Relaxed structures from a DFT study of the Ti vacancy at the top of the slip by 1/2[1-10] on (110) in TiN (Fm-3m)

They can include metastable forms and reference structures, such as a clean host or a free molecule. Learned potentials proposed many of the starting structures, and made any amorphous part.

A guest at one site (N60Ti59), relaxed in r2SCAN with the slip held:
119
Lattice="5.9855 -4.2324 0 5.9855 4.2324 0 0 -2.1162 22.8036" pbc="T T T"
Ti 4.489 -2.116 0.8
Ti 7.482 -2.113 0.793
N 1.496 0 0.797
N 4.49 0 0.796
N 7.482 0 0.798
N 10.474 0 0.796
Ti 4.49 2.116 0.8
Ti 7.482 2.113 0.8
Ti 5.987 -4.232 2.304
N 2.993 -2.116 2.298
N 5.987 -2.116 2.298
N 8.977 -2.116 2.298
Ti 2.992 0.001 2.304
Ti 5.983 -0.001 2.309
Ti 8.981 -0.001 2.309
N 5.986 2.116 2.298
Ti 4.487 -2.116 3.787
Ti 7.482 -2.121 3.788
N 1.496 0 3.798
N 4.491 0 3.796
N 7.482 0 3.796
N 10.473 0 3.796
Ti 4.491 2.116 3.787
Ti 7.482 2.121 3.787
Ti 5.978 -4.232 5.28
N 2.991 -2.117 5.298
N 5.987 -2.115 5.298
N 8.977 -2.115 5.298
Ti 3 0 5.28
Ti 5.988 -0.001 5.294
Ti 8.976 -0.001 5.294
N 5.987 2.116 5.298
Ti 4.489 -2.116 6.802
Ti 7.482 -2.115 6.82
N 1.496 0 6.772
N 4.493 0 6.791
N 7.482 0 6.797
N 10.471 0 6.791
Ti 4.489 2.116 6.802
Ti 7.482 2.116 6.818
Ti 5.983 -4.233 8.307
N 2.985 -2.112 8.326
N 5.993 -2.12 8.325
N 8.971 -2.12 8.325
Ti 2.995 0 8.307
Ti 6.004 0 8.318
Ti 8.959 0 8.318
N 5.993 2.12 8.326
Ti 4.49 -2.116 9.707
N 1.496 0 9.656
N 4.483 0 9.73
N 7.482 0.001 9.732
N 10.48 0 9.73
Ti 4.489 2.117 9.707
Ti 7.482 -2.224 9.763
Ti 7.482 2.224 9.764
Ti 4.54 -4.233 11.739
N 4.489 -2.116 11.689
N 10.475 -2.116 11.689
N 7.482 -2.024 11.709
Ti 4.438 0 11.739
Ti 7.482 -0.001 11.684
N 7.482 2.024 11.709
N 5.954 -4.232 13.13
Ti 6.013 -2.178 13.069
Ti 8.95 -2.178 13.069
Ti 2.965 -2.055 13.068
N 3.024 0 13.13
N 5.977 0.001 13.077
N 8.986 0.001 13.077
Ti 6.013 2.177 13.068
Ti 7.482 -4.234 14.521
N 1.496 -2.116 14.606
N 4.489 -2.116 14.603
N 7.482 -2.117 14.605
N 10.475 -2.116 14.603
Ti 7.482 0.002 14.58
Ti 4.457 -4.233 14.656
Ti 4.521 0 14.656
N 5.989 -4.232 16.101
Ti 3 -2.113 16.108
Ti 5.981 -2.12 16.106
Ti 8.983 -2.12 16.106
N 2.99 0 16.101
N 6.003 0 16.118
N 8.961 0 16.118
Ti 5.979 2.12 16.108
Ti 4.486 -4.232 17.617
Ti 7.482 -4.232 17.596
N 1.496 -2.113 17.605
N 4.489 -2.116 17.605
N 7.482 -2.119 17.605
N 10.475 -2.116 17.605
Ti 4.492 0 17.617
Ti 7.482 0 17.588
N 5.989 -4.232 19.102
Ti 2.995 -2.114 19.102
Ti 5.983 -2.118 19.1
Ti 8.981 -2.118 19.1
N 2.989 0 19.102
N 5.989 0 19.104
N 8.975 0 19.104
Ti 5.983 2.118 19.102
Ti 4.492 -4.232 20.608
Ti 7.482 -4.23 20.605
N 1.496 -2.116 20.604
N 4.489 -2.116 20.605
N 7.482 -2.117 20.604
N 10.474 -2.116 20.605
Ti 4.486 0 20.608
Ti 7.482 -0.002 20.605
N 5.985 -4.232 22.103
Ti 2.991 -2.119 22.1
Ti 5.986 -2.114 22.099
Ti 8.978 -2.114 22.099
N 2.993 0 22.103
N 5.985 0 22.103
N 8.978 0 22.103
Ti 5.987 2.114 22.1

A guest at one site (N60Ti59), relaxed in r2SCAN with the slip held:
119
Lattice="5.9855 -4.2324 0 5.9855 4.2324 0 0 -2.1162 22.8036" pbc="T T T"
Ti 4.488 -2.118 0.796
Ti 7.483 -2.118 0.796
N 1.496 0 0.795
N 4.491 0 0.798
N 7.48 0 0.798
N 10.475 0 0.795
Ti 4.488 2.118 0.795
Ti 7.483 2.118 0.795
Ti 5.985 -4.233 2.303
N 2.992 -2.116 2.295
N 5.985 -2.116 2.295
N 8.979 -2.116 2.295
Ti 2.991 0 2.304
Ti 5.985 0.001 2.301
Ti 8.98 0 2.304
N 5.985 2.116 2.295
Ti 4.489 -2.117 3.783
Ti 7.482 -2.117 3.783
N 1.496 0 3.792
N 4.489 0 3.791
N 7.482 0 3.791
N 10.475 0 3.792
Ti 4.487 2.116 3.785
Ti 7.484 2.116 3.785
Ti 5.985 -4.233 5.282
N 2.99 -2.116 5.291
N 5.985 -2.116 5.291
N 8.981 -2.116 5.291
Ti 2.993 0 5.283
Ti 5.985 0.001 5.281
Ti 8.977 0 5.283
N 5.985 2.116 5.292
Ti 4.487 -2.116 6.794
Ti 7.484 -2.116 6.794
N 1.498 -0.001 6.784
N 4.488 0.001 6.785
N 7.483 0.001 6.785
N 10.473 -0.001 6.784
Ti 4.492 2.116 6.804
Ti 7.479 2.116 6.804
Ti 5.985 -4.236 8.296
N 2.988 -2.116 8.312
N 5.985 -2.117 8.281
N 8.983 -2.116 8.312
Ti 2.991 0 8.303
Ti 5.985 0.005 8.294
Ti 8.98 0 8.303
N 5.985 2.116 8.325
Ti 4.499 -2.115 9.697
Ti 7.472 -2.115 9.697
N 1.494 -0.003 9.727
N 4.493 0.002 9.727
N 7.478 0.002 9.727
N 10.477 -0.003 9.727
Ti 4.488 2.116 9.731
Ti 7.483 2.116 9.731
N 4.375 -2.116 11.625
N 7.596 -2.116 11.625
Ti 4.524 -4.177 11.731
Ti 7.447 -4.177 11.731
N 1.462 -2.116 11.721
N 10.509 -2.116 11.721
Ti 4.524 -0.056 11.731
Ti 7.447 -0.056 11.731
N 5.985 -4.246 13.106
Ti 3.065 -2.117 13.101
Ti 8.906 -2.117 13.101
N 2.992 0 13.086
N 5.985 0.015 13.106
N 8.979 0 13.086
Ti 5.985 2.116 13.119
Ti 4.52 -4.186 14.594
Ti 7.451 -4.186 14.594
N 1.495 -2.116 14.622
N 10.476 -2.116 14.622
Ti 4.52 -0.047 14.594
Ti 7.451 -0.047 14.594
N 4.429 -2.116 14.677
N 7.542 -2.116 14.677
Ti 5.985 -2.116 16.025
N 5.985 -4.229 16.112
Ti 2.944 -2.116 16.144
Ti 9.027 -2.116 16.144
N 2.993 0 16.113
N 5.985 -0.004 16.112
N 8.978 0 16.113
Ti 5.985 2.117 16.119
Ti 4.489 -4.217 17.613
Ti 7.482 -4.217 17.613
N 1.489 -2.116 17.62
N 4.494 -2.116 17.601
N 7.477 -2.116 17.601
N 10.482 -2.116 17.62
Ti 4.489 -0.015 17.613
Ti 7.482 -0.015 17.613
N 5.985 -4.23 19.109
Ti 2.984 -2.116 19.113
Ti 5.985 -2.116 19.102
Ti 8.987 -2.116 19.113
N 2.993 0 19.102
N 5.985 -0.003 19.109
N 8.978 0 19.102
Ti 5.985 2.117 19.072
Ti 4.486 -4.231 20.608
Ti 7.485 -4.231 20.608
N 1.493 -2.116 20.611
N 4.488 -2.116 20.604
N 7.483 -2.116 20.604
N 10.478 -2.116 20.611
Ti 4.486 -0.002 20.607
Ti 7.485 -0.002 20.607
N 5.985 -4.231 22.102
Ti 3 -2.116 22.107
Ti 5.985 -2.116 22.098
Ti 8.971 -2.116 22.107
N 2.993 0 22.102
N 5.985 -0.001 22.102
N 8.978 0 22.102
Ti 5.985 2.116 22.102

A guest at one site (N60Ti59), relaxed in r2SCAN with the slip held:
119
Lattice="5.9855 -4.2324 0 5.9855 4.2324 0 0 -2.1162 22.8036" pbc="T T T"
Ti 4.494 -2.116 0.798
Ti 7.482 -2.115 0.795
N 1.496 0.001 0.794
N 4.489 0 0.793
N 7.482 -0.001 0.794
N 10.474 0 0.793
Ti 4.484 2.116 0.798
Ti 7.482 2.116 0.796
Ti 5.985 -4.234 2.3
N 2.992 -2.116 2.293
N 5.988 -2.116 2.295
N 8.976 -2.116 2.295
Ti 2.993 -0.001 2.3
Ti 5.985 0.001 2.3
Ti 8.979 0.001 2.3
N 5.986 2.116 2.293
Ti 4.486 -2.116 3.778
Ti 7.482 -2.117 3.781
N 1.496 0 3.789
N 4.489 0 3.789
N 7.482 0 3.789
N 10.475 0 3.789
Ti 4.492 2.116 3.778
Ti 7.482 2.117 3.783
Ti 5.985 -4.233 5.282
N 2.993 -2.116 5.292
N 5.986 -2.116 5.29
N 8.978 -2.116 5.29
Ti 2.993 -0.001 5.282
Ti 5.986 0.001 5.281
Ti 8.978 0.001 5.281
N 5.985 2.117 5.292
Ti 4.489 -2.116 6.796
Ti 7.482 -2.114 6.803
N 1.496 0 6.786
N 4.489 0 6.784
N 7.482 -0.001 6.782
N 10.474 0 6.784
Ti 4.489 2.116 6.796
Ti 7.482 2.114 6.802
Ti 5.986 -4.233 8.301
N 2.989 -2.116 8.307
N 5.989 -2.117 8.309
N 8.975 -2.117 8.309
Ti 2.992 0 8.301
Ti 5.989 0 8.295
Ti 8.974 0 8.295
N 5.989 2.117 8.307
Ti 4.488 -2.116 9.702
Ti 7.482 -2.129 9.718
N 4.486 0 9.715
N 7.482 0 9.73
N 10.478 0 9.715
Ti 4.49 2.116 9.702
Ti 7.482 2.13 9.72
N 1.496 0 9.754
N 1.496 -2.109 11.713
N 4.49 -2.116 11.698
N 7.482 -2.122 11.714
N 10.474 -2.116 11.698
Ti 4.566 -0.001 11.691
Ti 7.482 -0.001 11.714
Ti 10.397 -0.001 11.691
Ti 7.482 -4.232 11.793
N 5.918 -4.232 13.034
N 3.06 0 13.034
N 5.997 0 13.134
N 8.966 0 13.134
Ti 6.004 -2.16 13.154
Ti 8.96 -2.16 13.154
Ti 2.974 -2.073 13.154
Ti 6.004 2.159 13.154
Ti 4.514 -4.232 14.631
N 1.496 -2.154 14.626
N 4.489 -2.116 14.63
N 7.482 -2.078 14.626
N 10.475 -2.116 14.63
Ti 4.464 0 14.631
Ti 7.482 -0.001 14.603
Ti 6.017 -2.184 16.082
Ti 8.947 -2.184 16.082
Ti 2.962 -2.048 16.081
N 5.988 0 16.116
N 8.976 0 16.116
Ti 6.017 2.184 16.081
N 5.931 -4.232 16.159
N 3.047 0 16.159
Ti 7.482 -4.232 17.536
Ti 4.45 -4.233 17.643
N 1.496 -2.115 17.6
N 4.489 -2.116 17.6
N 7.482 -2.118 17.6
N 10.475 -2.116 17.6
Ti 4.529 0 17.643
Ti 7.482 0 17.6
N 5.986 -4.232 19.098
Ti 2.992 -2.108 19.097
Ti 5.987 -2.125 19.097
Ti 8.976 -2.125 19.097
N 2.992 0 19.098
N 5.996 0 19.112
N 8.968 0 19.112
Ti 5.986 2.125 19.097
Ti 4.481 -4.232 20.61
Ti 7.482 -4.233 20.595
N 1.496 -2.113 20.604
N 4.489 -2.116 20.599
N 7.482 -2.119 20.604
N 10.475 -2.116 20.599
Ti 4.498 0 20.61
Ti 7.482 0 20.578
N 5.987 -4.232 22.096
Ti 2.994 -2.114 22.099
Ti 5.984 -2.118 22.098
Ti 8.979 -2.118 22.098
N 2.991 0 22.096
N 5.989 0 22.102
N 8.975 0 22.102
Ti 5.984 2.118 22.099

A guest at one site (N60Ti59), relaxed in r2SCAN with the slip held:
119
Lattice="5.9855 -4.2324 0 5.9855 4.2324 0 0 -2.1162 22.8036" pbc="T T T"
Ti 7.482 -2.116 0.704
Ti 4.443 -2.116 0.82
N 1.496 0.001 0.78
N 4.489 0 0.778
N 7.482 -0.001 0.781
N 10.475 0 0.778
Ti 4.535 2.116 0.82
Ti 7.482 2.116 0.771
Ti 5.984 -4.223 2.288
N 2.981 -2.116 2.294
N 5.987 -2.116 2.277
N 8.977 -2.116 2.277
Ti 2.994 0.01 2.288
Ti 5.985 -0.01 2.288
Ti 8.978 -0.01 2.288
N 5.997 2.116 2.294
Ti 7.482 2.116 3.747
Ti 4.481 -2.116 3.784
Ti 7.482 -2.116 3.764
N 1.496 0.003 3.781
N 4.489 0 3.776
N 7.482 -0.003 3.781
N 10.475 0 3.776
Ti 4.497 2.116 3.784
Ti 5.983 -4.231 5.271
N 2.99 -2.116 5.283
N 5.987 -2.116 5.278
N 8.976 -2.116 5.278
Ti 2.995 0.002 5.271
Ti 5.982 -0.002 5.27
Ti 8.981 -0.002 5.27
N 5.988 2.116 5.283
Ti 4.492 -2.116 6.791
Ti 7.482 -2.115 6.787
N 1.496 0.001 6.773
N 4.489 0 6.774
N 7.482 -0.001 6.774
N 10.474 0 6.774
Ti 4.486 2.116 6.791
Ti 7.482 2.116 6.786
Ti 5.986 -4.234 8.286
N 2.992 -2.116 8.296
N 5.987 -2.116 8.299
N 8.977 -2.116 8.299
Ti 2.993 -0.002 8.286
Ti 5.985 0.002 8.288
Ti 8.979 0.002 8.288
N 5.986 2.116 8.296
Ti 4.488 -2.116 9.698
Ti 7.482 -2.116 9.7
N 1.496 -0.001 9.714
N 4.488 0 9.714
N 7.482 -0.001 9.716
N 10.476 0 9.714
Ti 4.49 2.117 9.698
Ti 7.482 2.117 9.701
Ti 4.493 -4.232 11.709
Ti 7.482 -4.234 11.715
N 1.496 -2.117 11.698
N 4.489 -2.116 11.695
N 7.482 -2.115 11.698
N 10.475 -2.116 11.695
Ti 4.485 0 11.709
Ti 7.482 0 11.716
N 5.987 -4.232 13.115
Ti 2.995 -2.113 13.124
Ti 5.984 -2.119 13.122
Ti 8.98 -2.119 13.122
N 2.991 0 13.115
N 5.986 0 13.108
N 8.977 0 13.108
Ti 5.984 2.119 13.124
Ti 4.486 -4.233 14.614
Ti 7.482 -4.232 14.632
N 1.496 -2.113 14.635
N 4.489 -2.116 14.642
N 7.482 -2.119 14.636
N 10.474 -2.116 14.642
Ti 4.492 0 14.614
Ti 7.482 0 14.652
N 5.985 -4.232 16.137
Ti 2.991 -2.107 16.141
Ti 5.986 -2.125 16.141
Ti 8.978 -2.125 16.141
N 2.993 0 16.137
N 5.998 0 16.119
N 8.966 0 16.119
Ti 5.988 2.125 16.141
Ti 4.441 -4.232 17.602
N 1.496 -2.115 17.635
N 4.489 -2.116 17.635
N 7.482 -2.117 17.635
N 10.475 -2.116 17.635
Ti 4.537 0 17.602
Ti 7.482 -4.232 17.712
Ti 7.482 -0.001 17.655
N 5.933 -4.232 19.075
Ti 6.015 -2.179 19.145
Ti 8.948 -2.179 19.145
Ti 2.963 -2.053 19.144
N 3.046 0 19.075
N 5.985 0 19.123
N 8.979 0 19.123
Ti 6.015 2.18 19.144
Ti 4.534 -4.232 20.613
N 1.496 -2.16 20.611
N 4.489 -2.116 20.61
N 7.482 -2.072 20.611
N 10.475 -2.116 20.61
Ti 4.444 0 20.613
Ti 7.482 0 20.605
N 5.933 -4.232 22.14
Ti 6.016 -2.182 22.066
Ti 8.948 -2.182 22.066
Ti 0.03 -2.05 22.065
Ti 2.963 -2.05 22.065
N 3.045 0 22.14
N 5.987 0 22.093
N 8.977 0 22.093

A guest at one site (N60Ti59), relaxed in r2SCAN with the slip held:
119
Lattice="5.9855 -4.2324 0 5.9855 4.2324 0 0 -2.1162 22.8036" pbc="T T T"
Ti 4.518 -2.053 0.76
Ti 7.453 -2.053 0.76
N 1.494 0 0.783
N 4.435 0 0.832
N 7.536 0 0.832
N 10.477 0 0.783
Ti 4.519 2.053 0.76
Ti 7.452 2.053 0.76
Ti 5.985 0 2.214
Ti 5.985 -4.232 2.278
N 2.993 -2.116 2.276
N 5.985 -2.115 2.28
N 8.978 -2.116 2.276
Ti 2.951 0 2.322
Ti 9.02 0 2.322
N 5.985 2.115 2.279
Ti 4.489 -2.11 3.768
Ti 7.482 -2.11 3.768
N 1.485 0 3.789
N 4.49 0 3.769
N 7.481 0 3.769
N 10.486 0 3.789
Ti 4.49 2.11 3.767
Ti 7.481 2.11 3.767
Ti 5.985 -4.232 5.245
N 2.993 -2.116 5.274
N 5.985 -2.112 5.279
N 8.978 -2.116 5.274
Ti 2.993 0 5.276
Ti 5.985 0 5.262
Ti 8.978 0 5.276
N 5.985 2.112 5.279
Ti 4.486 -2.116 6.787
Ti 7.485 -2.116 6.787
N 1.494 0 6.773
N 4.49 0 6.769
N 7.481 0 6.769
N 10.477 0 6.773
Ti 4.486 2.116 6.786
Ti 7.485 2.116 6.786
Ti 5.985 -4.232 8.285
N 2.993 -2.117 8.294
N 5.985 -2.116 8.296
N 8.978 -2.117 8.294
Ti 2.997 0 8.288
Ti 5.985 0.001 8.281
Ti 8.974 0 8.288
N 5.985 2.116 8.297
Ti 4.488 -2.117 9.696
Ti 7.483 -2.117 9.696
N 1.495 -0.001 9.711
N 4.491 0 9.712
N 7.48 0 9.712
N 10.476 -0.001 9.711
Ti 4.487 2.117 9.696
Ti 7.484 2.117 9.696
Ti 4.487 -4.234 11.71
Ti 7.484 -4.234 11.71
N 1.495 -2.116 11.695
N 4.491 -2.116 11.693
N 7.48 -2.116 11.693
N 10.476 -2.116 11.695
Ti 4.488 0.001 11.71
Ti 7.483 0.001 11.71
N 5.985 -4.232 13.109
Ti 2.997 -2.116 13.118
Ti 5.985 -2.117 13.125
Ti 8.974 -2.116 13.118
N 2.993 0 13.112
N 5.985 0 13.11
N 8.978 0 13.112
Ti 5.985 2.116 13.121
Ti 4.486 -4.232 14.62
Ti 7.485 -4.232 14.62
N 1.494 -2.116 14.633
N 4.49 -2.116 14.636
N 7.481 -2.116 14.636
N 10.477 -2.116 14.633
Ti 4.486 0 14.619
Ti 7.485 0 14.619
N 5.985 -4.228 16.126
Ti 2.993 -2.116 16.13
Ti 5.985 -2.116 16.144
Ti 8.978 -2.116 16.13
N 2.993 0 16.132
N 5.985 -0.004 16.126
N 8.978 0 16.132
Ti 5.985 2.116 16.161
Ti 4.49 -4.227 17.639
Ti 7.481 -4.227 17.639
N 1.485 -2.116 17.617
N 4.49 -2.116 17.637
N 7.481 -2.116 17.637
N 10.486 -2.116 17.617
Ti 4.489 -0.006 17.638
Ti 7.482 -0.006 17.638
N 5.985 -4.231 19.126
Ti 2.951 -2.116 19.084
Ti 9.02 -2.116 19.084
N 2.993 0 19.13
N 5.985 -0.001 19.126
N 8.978 0 19.13
Ti 5.985 2.116 19.128
Ti 5.985 -2.116 19.192
Ti 4.519 -4.169 20.646
Ti 7.452 -4.169 20.646
N 1.494 -2.116 20.623
N 4.435 -2.116 20.574
N 7.536 -2.116 20.574
N 10.477 -2.116 20.623
Ti 4.518 -0.063 20.646
Ti 7.453 -0.063 20.646
N 5.985 -4.279 22.105
Ti 3.045 -2.116 22.105
Ti 8.926 -2.116 22.105
N 2.993 0 22.105
N 5.985 0.046 22.105
N 8.978 0 22.105
Ti 5.985 2.116 22.105
